Relaxed structures from a DFT study of interstitial Na at the C core of the basal 90° Shockley partial in SiC (P63mc)

They can include metastable forms and reference structures, such as a clean host or a free molecule. Learned potentials proposed many of the starting structures, and made any amorphous part.

The defect in the dipole's cell (C448NaSi448, charge +1), relaxed in r2SCAN:
897
Lattice="19.5527 -20.1928 -1.5565 17.7566 20.1928 1.5522 0 0 12.3107" pbc="T T T"
C 8.886 -5.505 -0.065
C 17.573 -17.965 -0.011
Si 19.362 -17.341 -0.006
C 19.45 -15.449 -0.007
Si 15.935 -14.794 -0.008
Si 21.237 -14.822 -0.007
C 15.968 -12.904 -0.009
C 21.28 -12.921 -0.009
Si 14.203 -12.274 -0.01
Si 19.508 -12.287 -0.009
Si 24.848 -12.307 -0.015
C 14.203 -10.4 -0.012
C 19.519 -10.395 -0.009
C 24.863 -10.398 -0.011
Si 12.427 -9.791 -0.013
Si 17.741 -9.766 -0.01
Si 23.081 -9.755 -0.009
Si 28.43 -9.758 -0.012
C 12.41 -7.915 -0.019
C 17.72 -7.873 -0.011
C 23.074 -7.845 -0.008
C 28.439 -7.831 -0.006
Si 8.88 -7.357 -0.036
Si 14.17 -7.285 -0.013
Si 19.489 -7.242 -0.009
Si 24.856 -7.197 -0.006
Si 30.231 -7.204 -0.014
C 14.13 -5.406 -0.011
C 19.437 -5.351 -0.009
C 24.828 -5.286 -0.002
C 30.257 -5.288 -0.018
Si 10.643 -4.894 -0.022
Si 5.399 -4.819 -0.023
Si 15.877 -4.751 -0.008
Si 21.203 -4.707 -0.009
Si 32.077 -4.689 -0.009
Si 26.617 -4.618 0.033
C 10.653 -3.059 -0.014
C 5.478 -2.932 -0.022
C 15.778 -2.858 -0.002
C 21.089 -2.811 -0.012
C 32.158 -2.783 -0.014
Si 13.996 -2.258 -0.002
Si 3.776 -2.242 0.011
Si 19.273 -2.199 -0.008
Si 24.643 -2.116 0.013
Si 30.371 -2.107 -0.026
C 13.797 -0.367 0.021
C 19.067 -0.313 -0.007
C 36.001 -0.304 -0.003
C 26.563 -2.684 0.093
C 4.041 -0.348 0.073
Si 5.91 0.241 0.121
Si 12.006 0.228 0.056
Si 27.17 0.538 0.372
Si 9.354 0.146 1.067
C 8.06 -3.029 1.355
Si 25.08 0.535 1.405
C 8.975 2.085 1.405
C 20.223 -17.981 1.537
Si 22.027 -17.362 1.54
C 22.114 -15.466 1.534
C 16.803 -15.432 1.53
Si 18.579 -14.807 1.53
Si 23.912 -14.849 1.527
C 13.324 -12.881 1.53
C 18.62 -12.912 1.53
C 23.95 -12.939 1.526
Si 16.854 -12.281 1.529
Si 22.174 -12.294 1.529
C 11.547 -10.409 1.527
C 16.858 -10.397 1.528
C 22.189 -10.394 1.53
C 27.537 -10.408 1.526
Si 9.771 -9.808 1.524
Si 15.083 -9.777 1.527
Si 20.406 -9.762 1.53
Si 25.757 -9.753 1.528
C 9.762 -7.941 1.511
C 15.062 -7.892 1.525
C 20.39 -7.862 1.53
C 25.76 -7.832 1.532
Si 11.527 -7.327 1.526
Si 16.825 -7.259 1.528
Si 22.166 -7.225 1.531
Si 27.546 -7.187 1.537
C 6.25 -5.459 1.515
C 11.506 -5.462 1.529
C 16.775 -5.373 1.529
C 22.118 -5.331 1.532
C 27.554 -5.268 1.549
Si 8.022 -4.883 1.455
Si 13.242 -4.793 1.527
Si 18.531 -4.728 1.531
Si 23.892 -4.676 1.535
Si 29.381 -4.655 1.535
C 2.877 -2.874 1.541
C 13.17 -2.897 1.538
C 18.42 -2.834 1.532
C 23.777 -2.782 1.537
C 29.451 -2.759 1.535
Si 6.353 -2.37 1.521
Si 11.397 -2.319 1.522
Si 16.624 -2.221 1.536
Si 21.942 -2.175 1.533
Si 33.111 -2.173 1.53
C 16.419 -0.332 1.549
C 21.697 -0.293 1.53
C 33.354 -0.28 1.503
Si 19.902 0.328 1.539
Si 35.153 0.337 1.527
Si 29.923 0.395 1.527
C 14.399 2.179 1.546
C 19.729 2.22 1.541
Si 5.162 2.798 1.545
Si 10.782 2.782 1.486
Si 16.171 2.827 1.543
Si 21.474 2.866 1.54
Si 31.854 2.895 1.546
C 5.243 4.697 1.541
C 10.692 4.667 1.534
C 16.074 4.716 1.543
C 21.398 4.75 1.546
C 31.918 4.781 1.545
Si 7.048 5.314 1.511
Si 12.479 5.326 1.541
Si 17.845 5.358 1.543
Si 28.425 5.459 1.55
C 7.074 7.231 1.531
C 12.445 7.231 1.543
C 17.799 7.252 1.544
C 23.118 7.283 1.548
C 28.425 7.324 1.544
Si 10.654 7.859 1.54
Si 16.016 7.874 1.544
Si 21.342 7.887 1.545
Si 26.65 7.915 1.549
C 10.656 9.773 1.545
C 16.006 9.767 1.545
C 21.327 9.765 1.544
C 26.642 9.777 1.539
Si 14.228 10.405 1.545
Si 19.556 10.395 1.545
Si 24.865 10.381 1.541
C 24.863 12.25 1.535
C 14.248 12.31 1.549
C 19.567 12.286 1.546
Si 16.036 12.93 1.548
Si 21.342 12.895 1.543
C 21.382 14.778 1.544
Si 27.659 -2.092 1.609
C 11.166 -0.415 1.584
C 1.33 -0.318 1.552
Si 3.129 0.301 1.566
Si 14.622 0.288 1.554
C 3.341 2.193 1.554
C 30.08 2.289 1.56
C 24.911 2.387 1.553
Si 26.662 2.992 1.603
C 26.664 4.848 1.575
Si 23.149 5.404 1.552
C 16.09 14.824 1.551
Si 17.884 15.448 1.551
C 17.996 17.345 1.557
Si 16.247 17.994 1.554
C 28.153 -0.239 1.74
C 6.715 -0.533 1.758
C 8.224 -0.525 2.46
Si 8.787 -2.36 2.903
Si 8.879 -7.342 3.045
C 8.873 -5.478 3.019
Si 10.612 -4.832 3.047
Si 24.684 -2.12 3.046
C 24.412 -0.237 3.002
C 30.816 -0.249 3.017
Si 22.558 0.36 3.049
Si 7.886 2.739 2.993
C 7.947 4.647 3.032
C 17.569 -17.964 3.069
Si 19.358 -17.34 3.073
C 19.448 -15.448 3.071
Si 15.946 -14.781 3.069
Si 21.235 -14.821 3.071
C 15.975 -12.896 3.069
C 21.279 -12.92 3.068
Si 14.206 -12.276 3.07
Si 19.507 -12.287 3.069
Si 24.849 -12.308 3.063
C 14.205 -10.403 3.067
C 19.518 -10.396 3.069
C 24.864 -10.398 3.067
Si 12.43 -9.795 3.065
Si 17.74 -9.767 3.068
Si 23.081 -9.755 3.068
Si 28.43 -9.757 3.068
C 12.417 -7.925 3.059
C 17.719 -7.874 3.068
C 23.075 -7.845 3.07
C 28.439 -7.83 3.077
Si 14.173 -7.286 3.063
Si 19.489 -7.243 3.069
Si 24.857 -7.199 3.07
Si 30.232 -7.204 3.078
C 14.135 -5.405 3.063
C 19.435 -5.353 3.071
C 24.831 -5.289 3.071
C 30.259 -5.289 3.086
Si 5.397 -4.829 3.063
Si 15.882 -4.755 3.069
Si 21.201 -4.709 3.071
Si 32.083 -4.696 3.077
Si 26.62 -4.62 3.078
C 5.478 -2.95 3.07
C 10.563 -2.929 3.052
C 15.788 -2.862 3.075
C 21.083 -2.816 3.071
C 32.178 -2.802 3.081
C 26.571 -2.688 3.08
Si 3.765 -2.255 3.081
Si 14.008 -2.278 3.078
Si 19.271 -2.201 3.073
Si 30.408 -2.111 3.072
C 3.941 -0.354 3.111
C 13.801 -0.389 3.123
C 19.056 -0.316 3.072
C 35.991 -0.302 3.078
Si 5.717 0.234 3.134
Si 12.039 0.175 3.143
Si 0.49 0.321 3.096
Si 17.265 0.312 3.083
Si 32.558 0.361 3.055
C 6.041 2.125 3.074
C 11.72 2.131 3.098
C 17.079 2.205 3.081
C 22.356 2.247 3.082
C 32.706 2.256 3.079
C 27.525 2.378 3.15
Si 13.493 2.806 3.091
Si 18.835 2.845 3.079
Si 24.073 2.93 3.102
Si 34.479 2.872 3.079
Si 29.275 3 3.095
C 13.39 4.694 3.083
C 18.745 4.731 3.082
C 24.031 4.801 3.102
C 29.298 4.852 3.084
Si 9.755 5.286 3.066
Si 15.171 5.346 3.083
Si 20.505 5.375 3.083
Si 25.783 5.445 3.108
Si 31.068 5.437 3.084
C 9.756 7.209 3.079
C 15.126 7.245 3.084
C 20.463 7.263 3.084
C 25.769 7.312 3.092
Si 7.974 7.867 3.074
Si 13.337 7.868 3.083
Si 18.685 7.88 3.083
Si 23.993 7.903 3.087
Si 29.309 7.919 3.083
C 13.331 9.77 3.085
C 18.67 9.765 3.083
C 23.981 9.77 3.081
Si 11.551 10.422 3.084
Si 16.897 10.401 3.084
Si 22.209 10.389 3.082
C 11.565 12.344 3.088
C 16.915 12.298 3.086
C 22.213 12.269 3.081
Si 18.695 12.917 3.086
Si 23.986 12.864 3.074
Si 13.363 12.953 3.086
C 18.746 14.806 3.088
C 13.407 14.852 3.088
Si 20.529 15.423 3.085
Si 15.216 15.467 3.09
C 15.322 17.365 3.091
Si 18.898 17.977 3.096
Na 9.901 0.881 3.199
Si 27.874 0.565 3.445
Si 8.15 0.175 4.424
C 8.039 -3.003 4.497
Si 29.966 0.541 4.475
C 20.221 -17.979 4.612
Si 22.023 -17.358 4.618
C 22.113 -15.464 4.609
C 16.801 -15.434 4.609
Si 18.579 -14.809 4.61
Si 23.91 -14.846 4.604
C 13.321 -12.888 4.608
C 18.62 -12.912 4.609
C 23.95 -12.937 4.602
Si 16.854 -12.281 4.609
Si 22.173 -12.294 4.606
C 11.548 -10.409 4.604
C 16.858 -10.397 4.608
C 22.188 -10.394 4.607
C 27.536 -10.407 4.603
Si 9.771 -9.809 4.599
Si 15.083 -9.775 4.606
Si 20.406 -9.761 4.608
Si 25.757 -9.751 4.606
C 9.763 -7.943 4.583
C 15.061 -7.89 4.604
C 20.392 -7.86 4.608
C 25.758 -7.829 4.61
Si 11.526 -7.323 4.588
Si 16.824 -7.258 4.607
Si 22.169 -7.223 4.609
Si 27.541 -7.177 4.616
C 6.249 -5.464 4.598
C 11.504 -5.455 4.58
C 16.774 -5.373 4.609
C 22.125 -5.325 4.609
C 27.532 -5.244 4.628
Si 8.012 -4.873 4.555
Si 13.248 -4.801 4.601
Si 18.529 -4.728 4.61
Si 23.903 -4.669 4.608
Si 29.336 -4.604 4.611
C 2.879 -2.869 4.624
C 13.183 -2.915 4.606
C 18.418 -2.835 4.613
C 23.81 -2.766 4.6
C 29.334 -2.631 4.607
Si 11.413 -2.37 4.622
Si 6.339 -2.337 4.615
Si 16.624 -2.221 4.617
Si 21.954 -2.173 4.603
Si 33.121 -2.174 4.612
C 1.344 -0.319 4.645
C 16.428 -0.332 4.625
C 21.698 -0.293 4.58
C 33.354 -0.282 4.609
Si 19.901 0.328 4.602
Si 35.15 0.338 4.62
Si 25.12 0.387 4.601
C 8.717 2.104 4.553
C 3.353 2.186 4.641
C 14.414 2.182 4.626
C 19.725 2.22 4.617
C 24.958 2.285 4.634
C 30.138 2.392 4.623
Si 5.179 2.784 4.64
Si 16.179 2.83 4.623
Si 21.467 2.866 4.618
Si 31.888 2.938 4.62
C 10.662 4.648 4.62
C 5.249 4.687 4.622
C 16.079 4.717 4.622
C 21.395 4.751 4.622
C 31.938 4.81 4.621
Si 7.053 5.303 4.599
Si 12.47 5.316 4.621
Si 17.848 5.36 4.622
Si 23.142 5.417 4.628
Si 28.425 5.448 4.633
C 7.076 7.225 4.609
C 12.438 7.225 4.621
C 17.801 7.253 4.622
C 23.114 7.291 4.625
C 28.425 7.317 4.624
Si 10.652 7.861 4.619
Si 16.017 7.875 4.622
Si 21.34 7.89 4.623
Si 26.65 7.914 4.627
C 10.656 9.774 4.622
C 16.006 9.768 4.623
C 21.325 9.767 4.621
C 26.642 9.776 4.617
Si 14.229 10.408 4.624
Si 19.554 10.396 4.623
Si 24.866 10.383 4.618
C 14.248 12.313 4.625
C 19.566 12.285 4.624
C 24.864 12.255 4.613
Si 16.036 12.931 4.626
Si 21.34 12.893 4.621
C 16.09 14.825 4.628
C 21.379 14.775 4.623
Si 17.884 15.45 4.628
C 17.995 17.348 4.634
Si 16.244 17.994 4.632
Si 27.379 -2.064 4.675
C 6.48 -0.44 4.71
Si 3.154 0.296 4.673
Si 14.638 0.291 4.652
Si 10.744 2.761 4.66
Si 26.669 2.973 4.677
C 26.662 4.834 4.65
C 11.06 -0.534 4.823
C 26.894 -0.233 4.801
C 9.456 -0.551 5.514
Si 8.966 -2.397 5.971
C 17.573 -17.965 6.145
C 19.45 -15.448 6.149
Si 15.935 -14.794 6.147
Si 21.236 -14.822 6.149
C 15.968 -12.904 6.146
C 21.28 -12.92 6.146
Si 14.203 -12.274 6.145
Si 19.508 -12.287 6.146
Si 24.847 -12.305 6.141
C 14.202 -10.4 6.144
C 19.519 -10.395 6.146
C 24.862 -10.396 6.145
Si 12.427 -9.79 6.142
Si 17.741 -9.766 6.146
Si 23.08 -9.754 6.146
Si 28.43 -9.757 6.143
C 12.41 -7.914 6.135
C 17.72 -7.873 6.146
C 23.074 -7.844 6.148
C 28.439 -7.831 6.149
Si 8.88 -7.356 6.12
Si 14.17 -7.283 6.143
Si 19.489 -7.241 6.147
Si 24.856 -7.197 6.149
Si 30.231 -7.204 6.141
C 8.885 -5.503 6.09
C 14.129 -5.404 6.144
C 19.437 -5.351 6.148
C 30.257 -5.288 6.137
Si 10.641 -4.89 6.135
Si 5.395 -4.824 6.139
Si 15.876 -4.75 6.148
Si 21.203 -4.707 6.148
Si 32.077 -4.688 6.146
C 10.648 -3.055 6.142
C 5.469 -2.939 6.146
C 21.089 -2.811 6.145
C 32.158 -2.783 6.141
Si 30.371 -2.107 6.129
C 24.235 -0.262 6.105
C 30.638 -0.216 6.081
Si 22.494 0.351 6.13
Si 32.49 0.372 6.127
Si 7.921 2.747 6.127
C 7.949 4.659 6.14
Si 19.361 -17.341 6.151
C 24.828 -5.286 6.154
Si 26.617 -4.618 6.188
C 15.776 -2.856 6.153
C 26.563 -2.684 6.249
Si 13.993 -2.255 6.155
Si 3.769 -2.245 6.173
Si 19.273 -2.199 6.151
Si 24.643 -2.116 6.169
C 13.791 -0.362 6.175
C 4.018 -0.349 6.241
C 19.066 -0.313 6.154
C 36.001 -0.304 6.153
Si 11.997 0.233 6.226
Si 0.485 0.322 6.173
Si 17.259 0.312 6.169
C 6.074 2.138 6.198
C 11.706 2.133 6.165
C 17.077 2.204 6.164
C 22.348 2.246 6.152
C 32.694 2.257 6.158
C 27.514 2.355 6.228
Si 13.487 2.803 6.162
Si 18.834 2.843 6.16
Si 24.067 2.934 6.156
Si 29.267 2.948 6.177
Si 34.475 2.869 6.161
C 13.389 4.693 6.159
C 18.745 4.73 6.161
C 24.028 4.803 6.16
C 29.292 4.821 6.17
Si 9.752 5.299 6.161
Si 15.169 5.345 6.16
Si 20.505 5.374 6.162
Si 25.783 5.443 6.182
Si 31.061 5.426 6.162
C 9.756 7.217 6.157
C 15.125 7.243 6.16
C 20.463 7.262 6.162
C 25.768 7.311 6.168
Si 7.973 7.87 6.153
Si 13.337 7.867 6.16
Si 18.684 7.879 6.162
Si 23.993 7.903 6.164
Si 29.309 7.92 6.161
C 13.332 9.768 6.161
C 18.67 9.765 6.162
C 23.981 9.77 6.158
Si 11.554 10.417 6.162
Si 16.897 10.4 6.163
Si 22.209 10.388 6.16
C 11.571 12.333 6.165
C 16.914 12.298 6.164
C 22.212 12.268 6.159
Si 13.366 12.95 6.167
Si 18.694 12.917 6.164
Si 23.986 12.861 6.154
C 13.413 14.848 6.17
C 18.746 14.807 6.166
Si 20.529 15.425 6.165
Si 15.219 15.466 6.168
C 15.328 17.364 6.172
Si 18.899 17.978 6.178
Si 5.87 0.241 6.309
Si 27.17 0.538 6.527
Si 9.402 0.212 7.364
C 8.062 -3.03 7.515
Si 8.022 -4.883 7.611
Si 25.08 0.535 7.56
C 8.965 2.102 7.579
C 20.222 -17.98 7.694
Si 22.027 -17.36 7.699
C 22.113 -15.465 7.69
C 16.802 -15.431 7.685
Si 18.579 -14.807 7.686
Si 23.911 -14.847 7.684
C 13.324 -12.881 7.685
C 18.62 -12.911 7.685
C 23.949 -12.938 7.682
Si 16.853 -12.281 7.684
Si 22.173 -12.293 7.685
C 11.547 -10.409 7.682
C 16.858 -10.397 7.683
C 22.188 -10.394 7.685
C 27.537 -10.406 7.682
Si 9.771 -9.809 7.679
Si 15.082 -9.776 7.683
Si 20.406 -9.761 7.685
Si 25.757 -9.752 7.684
C 9.763 -7.942 7.665
C 15.062 -7.892 7.68
C 20.39 -7.862 7.686
C 25.76 -7.831 7.687
Si 11.528 -7.326 7.68
Si 16.824 -7.257 7.684
Si 22.166 -7.225 7.687
Si 27.546 -7.186 7.693
C 6.251 -5.46 7.673
C 11.506 -5.462 7.682
C 16.772 -5.37 7.686
C 22.118 -5.331 7.688
C 27.555 -5.268 7.704
Si 13.241 -4.788 7.682
Si 18.528 -4.727 7.687
Si 23.892 -4.676 7.691
Si 29.381 -4.655 7.69
C 2.875 -2.875 7.702
C 13.165 -2.893 7.692
C 18.415 -2.833 7.688
C 23.777 -2.782 7.692
C 29.452 -2.759 7.691
Si 6.358 -2.367 7.683
Si 11.394 -2.312 7.678
Si 16.615 -2.218 7.695
Si 21.942 -2.175 7.689
Si 33.11 -2.173 7.685
C 11.153 -0.417 7.742
C 1.327 -0.318 7.714
C 16.398 -0.331 7.711
C 21.698 -0.293 7.687
C 33.354 -0.28 7.659
Si 3.125 0.303 7.736
Si 14.581 0.286 7.736
Si 19.902 0.329 7.696
Si 35.152 0.337 7.683
Si 29.923 0.395 7.682
C 3.339 2.194 7.715
C 14.392 2.179 7.709
C 19.73 2.221 7.698
C 30.08 2.289 7.716
C 24.911 2.387 7.708
Si 5.162 2.8 7.713
Si 10.752 2.767 7.687
Si 16.165 2.824 7.703
Si 21.474 2.866 7.696
Si 31.854 2.895 7.701
C 5.242 4.699 7.699
C 10.688 4.666 7.693
C 16.072 4.714 7.7
C 21.398 4.75 7.702
C 26.665 4.848 7.73
C 31.918 4.781 7.7
Si 7.046 5.319 7.676
Si 12.473 5.322 7.699
Si 17.844 5.357 7.7
Si 23.149 5.404 7.708
Si 28.425 5.459 7.705
C 7.073 7.235 7.689
C 12.443 7.23 7.698
C 17.799 7.251 7.7
C 23.118 7.283 7.704
C 28.425 7.324 7.699
Si 10.654 7.861 7.699
Si 16.015 7.873 7.701
Si 21.342 7.887 7.701
Si 26.65 7.916 7.704
C 10.656 9.775 7.701
C 16.005 9.766 7.702
C 21.326 9.765 7.699
C 26.642 9.777 7.694
Si 14.228 10.405 7.702
Si 19.555 10.395 7.701
Si 24.865 10.381 7.696
C 14.248 12.31 7.705
C 19.566 12.285 7.702
C 24.863 12.25 7.691
Si 16.036 12.93 7.704
Si 21.341 12.894 7.699
C 16.09 14.824 7.707
C 21.379 14.776 7.701
Si 17.884 15.448 7.707
C 17.996 17.345 7.714
Si 16.247 17.994 7.71
Si 27.659 -2.092 7.765
Si 26.662 2.992 7.759
C 6.725 -0.528 7.915
C 28.153 -0.239 7.895
C 8.261 -0.528 8.616
Si 8.8 -2.363 9.056
Si 7.933 2.725 9.137
C 17.568 -17.964 9.224
Si 19.357 -17.339 9.229
C 19.447 -15.447 9.226
Si 15.946 -14.781 9.225
Si 21.234 -14.82 9.226
C 15.974 -12.896 9.224
C 21.278 -12.919 9.224
Si 14.206 -12.277 9.225
Si 19.507 -12.287 9.224
Si 24.85 -12.309 9.218
C 14.205 -10.403 9.222
C 19.518 -10.395 9.224
C 24.864 -10.399 9.223
Si 12.43 -9.795 9.22
Si 17.739 -9.767 9.223
Si 23.081 -9.755 9.224
Si 28.43 -9.757 9.223
C 12.416 -7.925 9.214
C 17.718 -7.874 9.223
C 23.075 -7.845 9.225
C 28.439 -7.83 9.232
Si 8.88 -7.345 9.2
Si 14.172 -7.285 9.217
Si 19.488 -7.242 9.225
Si 24.857 -7.199 9.226
Si 30.232 -7.204 9.234
C 8.875 -5.482 9.172
C 14.132 -5.405 9.217
C 19.434 -5.352 9.226
C 24.831 -5.289 9.226
C 30.259 -5.289 9.242
Si 5.4 -4.824 9.221
Si 10.614 -4.835 9.202
Si 15.875 -4.748 9.224
Si 21.2 -4.708 9.226
Si 32.083 -4.696 9.232
Si 26.62 -4.62 9.233
C 5.485 -2.944 9.229
C 10.569 -2.936 9.207
C 15.772 -2.852 9.23
C 21.082 -2.816 9.226
C 32.178 -2.802 9.237
C 26.571 -2.688 9.236
Si 3.772 -2.252 9.239
Si 13.983 -2.249 9.236
Si 19.268 -2.2 9.228
Si 24.684 -2.12 9.201
Si 30.408 -2.111 9.228
C 19.052 -0.315 9.227
C 35.99 -0.302 9.235
C 24.413 -0.237 9.157
C 30.815 -0.249 9.172
Si 17.256 0.311 9.238
Si 22.56 0.36 9.205
Si 32.557 0.362 9.21
C 6.061 2.13 9.23
C 11.666 2.121 9.245
C 17.078 2.205 9.237
C 22.357 2.247 9.237
C 32.706 2.256 9.234
Si 13.46 2.786 9.246
Si 18.833 2.845 9.234
Si 34.479 2.872 9.235
C 7.95 4.645 9.189
C 13.379 4.682 9.238
C 18.744 4.731 9.237
C 29.298 4.852 9.24
Si 9.755 5.286 9.227
Si 15.162 5.338 9.239
Si 20.504 5.374 9.239
Si 31.068 5.437 9.239
C 9.756 7.211 9.235
C 15.122 7.24 9.239
C 20.463 7.263 9.239
C 25.769 7.312 9.247
Si 7.974 7.869 9.231
Si 13.334 7.864 9.24
Si 18.684 7.879 9.239
Si 23.993 7.903 9.242
Si 29.309 7.919 9.238
C 13.33 9.768 9.241
C 18.67 9.765 9.239
C 23.981 9.77 9.236
Si 11.551 10.422 9.24
Si 16.897 10.4 9.24
Si 22.209 10.388 9.238
C 11.565 12.344 9.243
C 16.914 12.297 9.242
C 22.213 12.269 9.237
Si 18.694 12.916 9.242
Si 23.986 12.863 9.23
Si 13.363 12.953 9.242
C 18.746 14.806 9.245
C 13.407 14.852 9.243
Si 20.528 15.423 9.243
Si 15.216 15.467 9.245
C 15.321 17.365 9.247
C 3.959 -0.352 9.271
C 13.704 -0.365 9.289
Si 5.749 0.238 9.307
Si 11.829 0.221 9.334
Si 0.488 0.321 9.255
C 27.525 2.378 9.305
Si 24.073 2.93 9.258
Si 29.275 3 9.25
C 24.031 4.801 9.257
Si 25.783 5.445 9.264
Si 18.897 17.977 9.255
Si 27.874 0.565 9.6
Si 8.321 0.213 10.426
C 8.046 -3.017 10.642
Si 29.966 0.541 10.63
C 9.764 -7.945 10.739
Si 11.527 -7.325 10.743
C 11.506 -5.458 10.735
Si 8.012 -4.879 10.707
C 21.699 -0.293 10.734
C 8.791 2.078 10.664
Si 7.057 5.299 10.75
C 20.222 -17.978 10.765
Si 22.025 -17.357 10.769
C 22.113 -15.464 10.763
C 16.8 -15.434 10.764
Si 18.578 -14.808 10.766
Si 23.911 -14.847 10.757
C 13.321 -12.888 10.764
C 18.62 -12.912 10.764
C 23.95 -12.938 10.757
Si 16.853 -12.28 10.764
Si 22.174 -12.294 10.761
C 11.548 -10.409 10.759
C 16.857 -10.397 10.763
C 22.189 -10.394 10.763
C 27.537 -10.409 10.759
Si 9.771 -9.81 10.754
Si 15.082 -9.775 10.761
Si 20.407 -9.761 10.763
Si 25.757 -9.752 10.762
C 15.061 -7.89 10.759
C 20.392 -7.86 10.763
C 25.759 -7.83 10.766
Si 16.823 -7.257 10.761
Si 22.169 -7.223 10.764
Si 27.542 -7.177 10.771
C 6.25 -5.467 10.752
C 16.772 -5.371 10.763
C 22.125 -5.326 10.764
C 27.532 -5.244 10.783
Si 13.249 -4.801 10.756
Si 18.528 -4.727 10.764
Si 23.903 -4.669 10.763
Si 29.336 -4.604 10.767
C 2.88 -2.868 10.778
C 13.184 -2.919 10.764
C 18.414 -2.834 10.767
C 23.811 -2.766 10.755
C 29.334 -2.631 10.763
Si 11.419 -2.372 10.774
Si 6.365 -2.307 10.763
Si 16.617 -2.218 10.769
Si 21.954 -2.173 10.758
Si 33.121 -2.174 10.767
Si 27.379 -2.064 10.831
C 6.587 -0.408 10.846
C 1.348 -0.318 10.8
C 16.413 -0.331 10.775
C 33.353 -0.282 10.765
Si 3.164 0.297 10.826
Si 14.607 0.287 10.787
Si 19.901 0.328 10.754
Si 35.149 0.338 10.776
Si 25.12 0.387 10.756
C 3.359 2.188 10.795
C 14.406 2.18 10.776
C 19.725 2.22 10.771
C 24.959 2.285 10.789
C 30.138 2.392 10.779
Si 10.685 2.689 10.752
Si 5.191 2.784 10.789
Si 16.172 2.827 10.774
Si 21.468 2.866 10.773
Si 31.888 2.938 10.775
Si 26.669 2.973 10.832
C 10.654 4.62 10.77
C 5.251 4.688 10.777
C 16.076 4.715 10.776
C 21.395 4.751 10.777
C 26.662 4.834 10.806
C 31.938 4.81 10.776
Si 12.455 5.299 10.774
Si 17.845 5.358 10.776
Si 23.143 5.417 10.783
Si 28.425 5.448 10.788
C 7.077 7.223 10.765
C 12.435 7.217 10.776
C 17.8 7.252 10.777
C 23.114 7.291 10.781
C 28.425 7.317 10.78
Si 10.652 7.859 10.773
Si 16.015 7.873 10.777
Si 21.34 7.89 10.778
Si 26.65 7.914 10.783
C 10.656 9.774 10.777
C 16.005 9.766 10.778
C 21.325 9.766 10.777
C 26.642 9.775 10.772
Si 14.228 10.407 10.778
Si 19.555 10.396 10.778
Si 24.866 10.382 10.773
C 14.247 12.312 10.781
C 19.567 12.285 10.779
C 24.864 12.253 10.768
Si 16.036 12.931 10.781
Si 21.341 12.894 10.777
C 16.089 14.825 10.783
C 21.381 14.776 10.779
Si 17.883 15.45 10.784
C 17.994 17.348 10.791
Si 16.243 17.995 10.788
C 11.035 -0.539 10.979
C 26.894 -0.233 10.956
C 9.489 -0.582 11.61
Si 8.967 -2.419 12.11
C 30.637 -0.216 12.237
Si 7.943 2.729 12.248
C 24.235 -0.262 12.26
Si 0.486 0.323 12.325
Si 17.261 0.312 12.312
Si 22.494 0.351 12.285
Si 32.49 0.372 12.283
C 6.091 2.139 12.346
C 11.703 2.121 12.288
C 17.077 2.204 12.315
C 22.348 2.246 12.308
C 32.694 2.257 12.313
Si 13.482 2.799 12.303
Si 18.834 2.843 12.313
Si 24.067 2.934 12.311
Si 29.267 2.948 12.333
Si 34.475 2.869 12.317
C 7.955 4.646 12.288
C 13.386 4.69 12.313
C 18.745 4.73 12.315
C 24.028 4.803 12.315
C 29.292 4.821 12.326
Si 9.756 5.29 12.3
Si 15.167 5.343 12.313
Si 20.505 5.374 12.317
Si 25.783 5.443 12.337
Si 31.061 5.426 12.317
C 9.757 7.212 12.311
C 15.124 7.242 12.315
C 20.463 7.262 12.317
C 25.769 7.311 12.324
Si 7.974 7.867 12.306
Si 13.336 7.864 12.313
Si 18.684 7.879 12.316
Si 23.993 7.902 12.319
Si 29.309 7.92 12.316
C 13.332 9.766 12.316
C 18.67 9.765 12.317
C 23.981 9.769 12.313
Si 11.554 10.417 12.317
Si 16.897 10.4 12.317
Si 22.209 10.388 12.315
C 11.571 12.332 12.321
C 16.914 12.298 12.319
C 22.213 12.268 12.314
Si 13.365 12.95 12.322
Si 18.695 12.917 12.319
Si 23.986 12.86 12.308
C 13.413 14.848 12.325
C 18.746 14.808 12.321
Si 20.53 15.427 12.32
Si 15.218 15.466 12.324
C 15.327 17.364 12.327
Si 18.901 17.978 12.332
C 27.514 2.355 12.384
